Relaxed structures: C2/c LiTa3O8(110) on Pnma Ca2Si(011)

2 cells of LiTa3O8(110) on 1 of Ca2Si(011), with [1-10] along [100]; the film is strained by +2.5% and +1.3% in the plane and −1.1% along its normal. The learned potential PET-MAD placed the film on the substrate, for up to three pairs of terminations. DFT then relaxed up to 6 Å on each side of the interface, with the rest of the substrate held and the rest of the film rigid, and the same atoms of each slab alone.

The interface (48 Ca, 12 Li, 96 O, 24 Si and 36 Ta atoms), relaxed in r2SCAN+rVV10:
216
Lattice="7.5898 0 0 0 10.2027 0 0 0 61.44" pbc="T T F"
Ca 3.218 3.831 6.713
Ca 0.566 8.937 6.721
Ca 6.279 1.594 7.41
Ca 5.104 6.696 7.411
Si 1.706 1.427 7.661
Si 2.087 6.526 7.659
Ca 0.838 4.049 8.834
Si 5.488 4.102 8.789
Ca 2.957 9.148 8.829
Si 5.892 9.206 8.79
Ca 3.777 2.068 10.056
Ca 0.018 7.175 10.059
Ca 0.188 0.818 10.533
Ca 3.606 5.918 10.532
Ca 6.418 3.941 11.663
Ca 4.967 9.042 11.663
Si 1.874 3.711 11.786
Si 1.921 8.812 11.786
Si 5.669 1.395 13.024
Si 5.716 6.496 13.024
Ca 2.623 1.166 13.146
Ca 1.172 6.267 13.146
Ca 3.94 4.253 14.223
Ca 7.444 9.355 14.223
Ca 0.145 3.12 14.829
Ca 3.65 8.221 14.829
Ca 4.967 1.106 15.905
Ca 6.418 6.207 15.905
Si 1.921 0.877 16.027
Si 1.874 5.978 16.027
Si 5.669 3.662 17.265
Si 5.716 8.763 17.265
Ca 2.623 3.432 17.388
Ca 1.172 8.534 17.388
Ca 7.444 1.419 18.464
Ca 3.94 6.52 18.464
Ca 3.65 0.285 19.07
Ca 0.145 5.386 19.07
Ca 4.967 3.373 20.146
Ca 6.418 8.474 20.146
Si 1.921 3.143 20.269
Si 1.874 8.245 20.269
Si 5.716 0.827 21.506
Si 5.669 5.928 21.506
Ca 1.172 0.598 21.629
Ca 2.623 5.699 21.629
Ca 7.444 3.685 22.705
Ca 3.94 8.787 22.705
Ca 3.65 2.552 23.311
Ca 0.145 7.653 23.311
Ca 6.418 0.538 24.387
Ca 4.967 5.639 24.387
Si 1.874 0.309 24.51
Si 1.921 5.41 24.51
Si 5.716 3.094 25.748
Si 5.669 8.195 25.748
Ca 2.613 7.971 25.848
Ca 1.18 2.867 25.873
Ca 3.973 0.856 26.977
Ca 7.412 5.972 26.964
Ca 3.733 4.758 27.489
Ca 0.076 9.911 27.516
Si 1.772 7.735 28.631
Si 2.012 2.59 28.705
Ca 6.575 2.777 28.795
Ca 4.768 7.867 28.757
Si 5.805 5.375 29.949
Si 5.581 0.299 30.006
Ca 1.307 5.208 30.05
Ca 2.623 10.181 30.088
Ca 7.303 8.179 31.003
Ca 3.897 3.104 31.128
Li 7.55 1.054 31.852
O 1.459 9.745 31.91
O 2.155 4.474 31.954
Li 6.293 5.004 32.338
O 0.456 7.541 33.138
O 0.526 2.402 33.174
Ta 1.606 3.946 33.597
Ta 1.488 9.121 33.633
O 3.246 2.845 33.737
O 7.438 4.963 33.745
O 3.115 8.087 33.873
O 7.328 10.128 33.86
O 5.648 6.953 34.532
O 2.136 0.548 34.633
O 2.13 5.658 34.598
O 5.659 2.003 34.671
Ta 7.45 1.504 34.839
Ta 7.473 6.561 34.776
Ta 3.808 1.473 35.001
Ta 3.77 6.639 34.955
O 0.902 3.147 35.609
O 0.801 8.243 35.59
O 4.442 4.905 35.67
O 4.511 9.988 35.666
O 7.521 0.603 36.542
O 7.517 5.681 36.475
O 3.575 2.371 36.614
O 3.593 7.476 36.614
O 6.315 3.357 37.395
Ta 0.664 4.07 37.353
Ta 4.59 4.089 37.375
O 6.312 8.438 37.426
Ta 0.658 9.179 37.358
Ta 4.6 9.177 37.397
O 2.411 4.948 37.531
O 2.42 10.037 37.518
O 1.304 2.434 38.236
O 1.304 7.535 38.236
O 4.769 0.578 38.327
O 4.769 5.679 38.327
Ta 2.98 1.546 38.555
Li 6.631 1.517 38.583
Ta 2.98 6.647 38.555
Li 6.631 6.618 38.583
O 3.899 3.15 39.031
O 3.899 8.252 39.031
O 0.135 4.796 39.166
O 0.135 9.897 39.166
O 2.734 0.833 40.278
O 2.734 5.935 40.278
O 6.558 2.482 40.415
O 6.558 7.583 40.415
Li 3.822 4.116 40.862
Ta 7.479 4.087 40.892
Li 3.822 9.218 40.862
Ta 7.479 9.188 40.892
O 5.689 5.055 41.117
O 5.689 10.156 41.117
O 1.563 3.195 41.208
O 1.563 8.296 41.208
O 0.455 0.69 41.922
O 0.455 5.791 41.922
O 4.139 2.296 41.98
O 4.139 7.397 41.98
Ta 2.197 1.534 42.07
Ta 5.85 1.578 42.069
Ta 2.197 6.635 42.07
Ta 5.85 6.679 42.069
O 6.854 3.261 42.821
O 6.854 8.363 42.821
O 3.003 5.019 42.853
O 3.003 10.12 42.853
O 5.937 0.69 43.78
O 2.08 2.445 43.815
O 5.937 5.792 43.78
O 2.08 7.546 43.815
Ta 3.084 4.132 44.566
Ta 6.74 4.176 44.566
Ta 3.084 9.233 44.566
Ta 6.74 9.277 44.566
O 4.796 3.419 44.655
O 0.894 5.015 44.714
O 4.796 8.52 44.655
O 0.894 10.117 44.714
O 7.371 2.511 45.427
O 7.371 7.612 45.427
O 3.247 0.654 45.518
O 3.247 5.756 45.518
Ta 1.458 1.623 45.745
Ta 1.458 6.724 45.745
Li 5.108 1.594 45.774
Li 5.108 6.695 45.774
O 2.376 3.227 46.221
O 2.376 8.328 46.221
O 6.202 4.872 46.357
O 6.202 9.974 46.357
O 1.212 0.91 47.468
O 1.212 6.012 47.468
O 5.036 2.559 47.605
O 5.036 7.66 47.605
Li 2.299 4.193 48.053
Ta 5.956 4.164 48.083
Li 2.299 9.295 48.053
Ta 5.956 9.265 48.083
O 4.167 0.03 48.308
O 4.167 5.132 48.308
O 0.041 3.272 48.399
O 0.041 8.373 48.399
O 6.519 0.759 49.126
O 6.519 5.86 49.126
Ta 4.309 1.629 49.249
O 2.606 2.377 49.193
Ta 4.309 6.731 49.249
O 2.606 7.478 49.193
Ta 0.667 1.646 49.327
Ta 0.667 6.747 49.327
O 5.346 3.324 49.998
O 5.346 8.426 49.998
O 1.419 0.048 50.175
O 1.419 5.15 50.175
O 4.392 0.812 50.948
O 4.392 5.914 50.948
O 0.526 2.598 51.023
O 0.526 7.7 51.023
Ta 5.136 4.192 51.639
Ta 5.136 9.293 51.639
Ta 1.464 4.24 51.879
Ta 1.464 9.341 51.879
O 6.71 0.093 52.041
O 6.71 5.194 52.041
O 3.268 3.817 52.075
O 3.268 8.918 52.075
O 5.701 2.786 52.785
O 5.701 7.887 52.785
O 1.44 0.675 52.953
O 1.44 5.776 52.953
Ta 7.301 1.719 53.155
Ta 7.301 6.82 53.155
O 0.765 3.311 53.498
O 0.765 8.412 53.498
Li 0.691 4.752 54.663
Li 0.691 9.853 54.663
O 7.042 1.034 54.766
O 7.042 6.136 54.766

The strained slab of C2/c LiTa3O8(110) alone (12 Li, 96 O and 36 Ta atoms), relaxed in r2SCAN+rVV10:
144
Lattice="7.5898 0 0 0 10.2027 0 0 0 38.4" pbc="T T F"
Li 1.386 1.494 7.632
O 1.944 4.303 7.748
O 1.875 9.933 7.892
O 0.613 2.325 9.146
O 0.595 7.506 9.11
Ta 1.606 3.987 9.416
Ta 1.53 9.144 9.439
O 3.257 2.939 9.844
O 7.39 4.901 9.763
O 7.393 10.051 9.82
O 3.191 8.139 9.88
Li 5.67 3.987 10.194
O 2.227 5.662 10.456
O 5.659 6.971 10.47
O 2.159 0.55 10.624
O 5.687 2.045 10.579
Ta 7.492 6.579 10.639
Ta 7.482 1.441 10.761
Ta 3.779 6.695 10.904
Ta 3.776 1.496 10.973
O 0.816 3.097 11.62
O 4.562 4.878 11.583
O 0.805 8.208 11.605
O 4.578 10.027 11.636
O 7.571 5.678 12.395
O 7.51 0.585 12.492
O 3.584 2.376 12.597
O 3.606 7.48 12.588
Ta 0.664 4.09 13.273
Ta 4.585 4.105 13.343
Ta 0.674 9.17 13.283
O 6.301 3.38 13.39
O 6.315 8.444 13.414
Ta 4.614 9.194 13.353
O 2.446 4.952 13.462
O 2.434 10.044 13.473
O 1.31 2.443 14.201
O 1.31 7.545 14.201
O 4.776 0.587 14.293
O 4.776 5.688 14.293
Li 6.637 1.526 14.548
Ta 2.987 1.555 14.52
Li 6.637 6.627 14.548
Ta 2.987 6.656 14.52
O 3.905 3.159 14.996
O 3.905 8.261 14.996
O 0.142 4.805 15.132
O 0.142 9.906 15.132
O 2.741 0.842 16.243
O 2.741 5.944 16.243
O 6.565 2.491 16.38
O 6.565 7.592 16.38
Li 3.828 4.125 16.827
Li 3.828 9.227 16.827
Ta 7.485 4.096 16.857
Ta 7.485 9.197 16.857
O 5.696 5.064 17.083
O 5.696 10.165 17.083
O 1.57 3.204 17.174
O 1.57 8.305 17.174
O 0.461 0.699 17.887
O 4.146 2.305 17.946
O 0.461 5.8 17.887
O 4.146 7.406 17.946
Ta 2.204 1.543 18.036
Ta 5.856 1.587 18.034
Ta 2.204 6.644 18.036
Ta 5.856 6.688 18.034
O 6.861 3.27 18.786
O 3.01 5.028 18.819
O 6.861 8.372 18.786
O 3.01 10.129 18.819
O 5.944 0.699 19.746
O 5.944 5.801 19.746
O 2.087 2.454 19.781
O 2.087 7.556 19.781
Ta 3.09 4.141 20.531
Ta 6.747 4.184 20.531
Ta 3.09 9.242 20.531
Ta 6.747 9.286 20.531
O 4.803 3.428 20.62
O 4.803 8.529 20.62
O 0.901 5.024 20.68
O 0.901 10.126 20.68
O 7.378 2.52 21.392
O 7.378 7.621 21.392
O 3.254 0.663 21.483
O 3.254 5.765 21.483
Ta 1.465 1.632 21.711
Li 5.115 1.603 21.739
Ta 1.465 6.733 21.711
Li 5.115 6.704 21.739
O 2.383 3.236 22.187
O 2.383 8.337 22.187
O 6.209 4.881 22.323
O 6.209 9.983 22.323
O 1.219 0.919 23.434
O 1.219 6.021 23.434
O 5.042 2.568 23.571
O 5.042 7.669 23.571
Li 2.306 4.202 24.018
Ta 5.963 4.173 24.048
Li 2.306 9.304 24.018
Ta 5.963 9.274 24.048
O 4.174 0.04 24.273
O 4.174 5.141 24.273
O 0.047 3.281 24.364
O 0.047 8.382 24.364
O 6.525 0.768 25.092
O 6.525 5.869 25.092
Ta 4.316 1.639 25.215
O 2.612 2.386 25.158
Ta 4.316 6.74 25.215
O 2.612 7.487 25.158
Ta 0.673 1.655 25.292
Ta 0.673 6.756 25.292
O 5.353 3.333 25.963
O 5.353 8.435 25.963
O 1.425 0.057 26.141
O 1.425 5.159 26.141
O 4.399 0.821 26.914
O 4.399 5.923 26.914
O 0.533 2.607 26.988
O 0.533 7.709 26.988
Ta 5.143 4.201 27.604
Ta 5.143 9.303 27.604
Ta 1.47 4.249 27.845
Ta 1.47 9.35 27.845
O 6.717 0.102 28.007
O 3.274 3.826 28.04
O 6.717 5.204 28.007
O 3.274 8.927 28.04
O 5.707 2.795 28.75
O 5.707 7.896 28.75
O 1.447 0.684 28.919
O 1.447 5.785 28.919
Ta 7.308 1.728 29.12
Ta 7.308 6.829 29.12
O 0.771 3.32 29.464
O 0.771 8.421 29.464
Li 0.698 4.761 30.628
Li 0.698 9.862 30.628
O 7.049 1.043 30.731
O 7.049 6.145 30.731

The interface (48 Ca, 12 Li, 96 O, 24 Si and 36 Ta atoms), relaxed in r2SCAN+rVV10:
216
Lattice="7.5898 0 0 0 10.2027 0 0 0 61.44" pbc="T T F"
Ca 3.218 3.831 6.704
Ca 0.566 8.937 6.713
Ca 6.279 1.594 7.402
Ca 5.104 6.696 7.402
Si 1.706 1.427 7.653
Si 2.087 6.526 7.65
Ca 0.838 4.049 8.825
Si 5.488 4.102 8.78
Ca 2.957 9.148 8.821
Si 5.892 9.206 8.782
Ca 3.777 2.068 10.047
Ca 0.018 7.175 10.051
Ca 0.188 0.818 10.524
Ca 3.606 5.918 10.523
Ca 6.418 3.941 11.655
Ca 4.967 9.042 11.655
Si 1.874 3.711 11.777
Si 1.921 8.812 11.777
Si 5.669 1.395 13.015
Si 5.716 6.496 13.015
Ca 2.623 1.166 13.138
Ca 1.172 6.267 13.138
Ca 3.94 4.253 14.214
Ca 7.444 9.355 14.214
Ca 0.145 3.12 14.82
Ca 3.65 8.221 14.82
Ca 4.967 1.106 15.896
Ca 6.418 6.207 15.896
Si 1.921 0.877 16.019
Si 1.874 5.978 16.019
Si 5.669 3.662 17.257
Si 5.716 8.763 17.257
Ca 2.623 3.432 17.379
Ca 1.172 8.534 17.379
Ca 7.444 1.419 18.455
Ca 3.94 6.52 18.455
Ca 3.65 0.285 19.061
Ca 0.145 5.386 19.061
Ca 4.967 3.373 20.137
Ca 6.418 8.474 20.137
Si 1.921 3.143 20.26
Si 1.874 8.245 20.26
Si 5.716 0.827 21.498
Si 5.669 5.928 21.498
Ca 1.172 0.598 21.62
Ca 2.623 5.699 21.62
Ca 7.444 3.685 22.697
Ca 3.94 8.787 22.697
Ca 3.65 2.552 23.302
Ca 0.145 7.653 23.302
Ca 6.418 0.538 24.379
Ca 4.967 5.639 24.379
Si 1.874 0.309 24.501
Si 1.921 5.41 24.501
Si 5.716 3.094 25.739
Si 5.669 8.195 25.739
Ca 1.177 2.872 25.852
Ca 2.631 7.979 25.864
Ca 3.991 0.874 26.944
Ca 7.431 5.964 26.967
Ca 3.767 4.813 27.482
Ca 0.054 9.874 27.502
Si 2.046 2.685 28.636
Si 1.806 7.763 28.655
Ca 6.643 2.754 28.871
Ca 4.84 7.864 28.907
Ca 2.638 0.112 29.988
Si 5.85 5.361 30.038
Si 5.614 0.289 30.075
Ca 1.261 5.234 30.059
Ca 3.903 3.229 30.98
Ca 0.009 8.37 31.236
O 1.809 9.733 31.913
O 2.247 4.571 31.973
Li 6.275 0.785 32.725
Li 6.29 5.609 32.718
O 0.524 6.816 33.019
O 0.45 1.727 33.134
Ta 1.648 5.278 33.535
Ta 1.601 0.24 33.559
O 7.377 9.385 33.611
O 3.187 1.363 33.692
O 7.406 4.361 33.707
O 3.195 6.373 33.86
O 5.675 2.264 34.457
O 5.713 7.34 34.469
O 2.109 3.64 34.623
O 2.143 8.756 34.574
Ta 7.494 2.772 34.707
Ta 7.53 7.839 34.714
Ta 3.813 2.723 34.939
Ta 3.848 7.826 34.914
O 0.876 1.066 35.546
O 0.871 6.178 35.532
O 4.521 4.413 35.589
O 4.535 9.54 35.587
O 7.524 3.624 36.444
O 7.535 8.737 36.391
O 3.629 1.822 36.554
O 3.658 6.957 36.554
Ta 0.706 0.145 37.281
Ta 4.646 0.131 37.328
Ta 0.695 5.234 37.276
Ta 4.636 5.237 37.328
O 6.355 0.871 37.355
O 2.455 4.369 37.449
O 6.348 5.973 37.352
O 2.451 9.466 37.451
O 1.343 1.775 38.167
O 1.343 6.877 38.167
O 4.809 3.632 38.258
O 4.809 8.733 38.258
Ta 3.019 2.664 38.486
Li 6.67 2.693 38.514
Ta 3.019 7.765 38.486
Li 6.67 7.794 38.514
O 3.938 1.059 38.962
O 3.938 6.161 38.962
O 0.174 4.515 39.097
O 0.174 9.617 39.097
O 2.773 3.376 40.209
O 2.773 8.477 40.209
O 6.597 1.728 40.346
O 6.597 6.829 40.346
Li 3.861 0.093 40.793
Ta 7.518 0.123 40.823
Li 3.861 5.194 40.793
Ta 7.518 5.224 40.823
O 5.729 4.256 41.048
O 5.729 9.357 41.048
O 1.602 1.015 41.139
O 1.602 6.116 41.139
O 4.179 1.914 41.912
O 0.494 3.52 41.853
O 4.179 7.015 41.912
O 0.494 8.621 41.853
Ta 5.889 2.631 42
Ta 2.236 2.676 42.001
Ta 5.889 7.733 42
Ta 2.236 7.777 42.001
O 6.893 0.948 42.752
O 3.043 4.292 42.784
O 6.893 6.05 42.752
O 3.043 9.394 42.784
O 2.119 1.764 43.746
O 5.976 3.519 43.711
O 2.119 6.866 43.746
O 5.976 8.62 43.711
Ta 6.78 0.034 44.497
Ta 3.123 0.078 44.497
Ta 6.78 5.135 44.497
Ta 3.123 5.179 44.497
O 4.835 0.791 44.586
O 0.933 4.295 44.645
O 4.835 5.892 44.586
O 0.933 9.397 44.645
O 7.41 1.699 45.358
O 3.286 3.555 45.449
O 7.41 6.8 45.358
O 3.286 8.657 45.449
Ta 1.497 2.587 45.676
Li 5.147 2.616 45.705
Ta 1.497 7.688 45.676
Li 5.147 7.717 45.705
O 2.416 0.983 46.153
O 2.416 6.084 46.153
O 6.242 4.438 46.288
O 6.242 9.54 46.288
O 1.251 3.299 47.399
O 1.251 8.401 47.399
O 5.075 1.651 47.537
O 5.075 6.752 47.537
Li 2.338 0.016 47.984
Ta 5.995 0.046 48.014
Li 2.338 5.118 47.984
Ta 5.995 5.147 48.014
O 4.206 4.179 48.239
O 4.206 9.281 48.239
O 0.08 0.938 48.33
O 0.08 6.039 48.33
O 2.685 1.856 49.12
O 6.523 3.447 49.084
O 2.685 6.957 49.12
O 6.523 8.548 49.084
Ta 4.38 2.592 49.182
Ta 4.38 7.694 49.182
Ta 0.721 2.58 49.269
Ta 0.721 7.681 49.269
O 5.395 0.876 49.93
O 5.395 5.977 49.93
O 1.456 4.167 50.077
O 1.456 9.269 50.077
O 0.597 1.572 50.887
O 0.597 6.673 50.887
O 4.387 3.366 50.977
O 4.387 8.467 50.977
Ta 5.246 0.021 51.573
Ta 5.246 5.123 51.573
Ta 1.486 5.04 51.857
Ta 1.486 10.141 51.857
O 3.322 0.476 51.989
O 6.834 4.15 51.972
O 3.322 5.577 51.989
O 6.834 9.251 51.972
Li 3.331 2.42 52.419
Li 3.331 7.521 52.419
O 5.73 1.466 52.664
O 1.641 3.385 52.745
O 5.73 6.567 52.664
O 1.641 8.487 52.745
Ta 7.411 2.499 53.134
Ta 7.411 7.601 53.134
O 0.839 0.873 53.371
O 0.839 5.974 53.371
O 7.002 3.062 54.702
O 7.002 8.163 54.702

The strained slab of C2/c LiTa3O8(110) alone (12 Li, 96 O and 36 Ta atoms), relaxed in r2SCAN+rVV10:
144
Lattice="7.5898 0 0 0 10.2027 0 0 0 36" pbc="T T F"
O 2.133 4.755 6.556
O 2.133 9.856 6.556
O 0.745 1.862 7.886
O 0.745 6.963 7.886
Ta 1.737 0.222 8.123
Ta 1.737 5.324 8.123
O 7.505 4.437 8.525
O 7.505 9.538 8.525
O 3.426 1.232 8.599
O 3.426 6.333 8.599
Li 5.797 0.294 8.808
Li 5.797 5.395 8.808
O 5.839 2.229 9.267
O 2.322 3.669 9.285
O 5.839 7.331 9.267
O 2.322 8.77 9.285
Ta 0.079 2.78 9.409
Ta 0.079 7.882 9.409
Ta 3.914 2.694 9.665
Ta 3.914 7.796 9.665
O 4.769 4.446 10.283
O 4.769 9.547 10.283
O 0.965 1.15 10.372
O 0.965 6.251 10.372
O 0.117 3.654 11.18
O 0.117 8.755 11.18
O 3.76 1.855 11.316
O 3.76 6.956 11.316
Ta 0.838 0.144 11.998
Ta 0.838 5.246 11.998
Ta 4.763 0.129 12.071
O 6.464 0.865 12.131
Ta 4.763 5.231 12.071
O 6.464 5.966 12.131
O 2.629 4.385 12.177
O 2.629 9.486 12.177
O 1.485 1.789 12.924
O 1.485 6.891 12.924
O 4.951 3.646 13.016
O 4.951 8.747 13.016
Ta 3.162 2.677 13.243
Ta 3.162 7.779 13.243
Li 6.812 2.706 13.271
Li 6.812 7.808 13.271
O 4.08 1.073 13.719
O 4.08 6.174 13.719
O 0.316 4.529 13.855
O 0.316 9.63 13.855
O 2.916 3.39 14.966
O 2.916 8.491 14.966
O 6.739 1.742 15.103
O 6.739 6.843 15.103
Ta 0.07 0.136 15.58
Li 4.003 0.107 15.55
Ta 0.07 5.238 15.58
Li 4.003 5.208 15.55
O 5.871 4.27 15.806
O 5.871 9.371 15.806
O 1.744 1.028 15.897
O 1.744 6.13 15.897
O 0.636 3.533 16.61
O 0.636 8.635 16.61
O 4.321 1.928 16.669
O 4.321 7.029 16.669
Ta 6.031 2.645 16.757
Ta 2.378 2.689 16.759
Ta 6.031 7.747 16.757
Ta 2.378 7.791 16.759
O 7.035 0.962 17.509
O 3.185 4.306 17.542
O 7.035 6.063 17.509
O 3.185 9.407 17.542
O 2.262 1.778 18.504
O 6.118 3.533 18.469
O 2.262 6.879 18.504
O 6.118 8.634 18.469
Ta 6.922 0.048 19.255
Ta 3.265 0.092 19.254
O 4.977 0.805 19.344
Ta 6.922 5.149 19.255
Ta 3.265 5.193 19.254
O 4.977 5.906 19.344
O 1.075 4.309 19.403
O 1.075 9.411 19.403
O 7.553 1.712 20.115
O 7.553 6.814 20.115
O 3.428 3.569 20.207
O 3.428 8.67 20.207
Ta 1.639 2.6 20.434
Ta 1.639 7.702 20.434
Li 5.29 2.629 20.462
Li 5.29 7.731 20.462
O 2.558 0.996 20.91
O 2.558 6.098 20.91
O 6.384 4.452 21.046
O 6.384 9.553 21.046
O 1.393 3.313 22.157
O 1.393 8.414 22.157
O 5.217 1.665 22.294
O 5.217 6.766 22.294
Li 2.481 0.03 22.741
Li 2.481 5.131 22.741
Ta 6.138 0.059 22.771
Ta 6.138 5.161 22.771
O 4.348 4.193 22.996
O 4.348 9.294 22.996
O 0.222 0.952 23.087
O 0.222 6.053 23.087
O 6.665 3.46 23.841
O 6.665 8.562 23.841
O 2.827 1.869 23.877
Ta 4.522 2.606 23.939
O 2.827 6.971 23.877
Ta 4.522 7.707 23.939
Ta 0.863 2.594 24.026
Ta 0.863 7.695 24.026
O 5.537 0.89 24.687
O 5.537 5.991 24.687
O 1.598 4.181 24.835
O 1.598 9.282 24.835
O 0.739 1.586 25.645
O 0.739 6.687 25.645
O 4.529 3.38 25.735
O 4.529 8.481 25.735
Ta 5.388 0.035 26.331
Ta 5.388 5.137 26.331
Ta 1.628 5.053 26.614
Ta 1.628 10.155 26.614
O 3.464 0.489 26.746
O 6.976 4.163 26.73
O 3.464 5.591 26.746
O 6.976 9.265 26.73
Li 3.473 2.433 27.176
Li 3.473 7.535 27.176
O 5.872 1.479 27.421
O 5.872 6.581 27.421
O 1.783 3.399 27.502
O 1.783 8.501 27.502
Ta 7.553 2.513 27.891
Ta 7.553 7.614 27.891
O 0.981 0.887 28.129
O 0.981 5.988 28.129
O 7.144 3.075 29.46
O 7.144 8.177 29.46
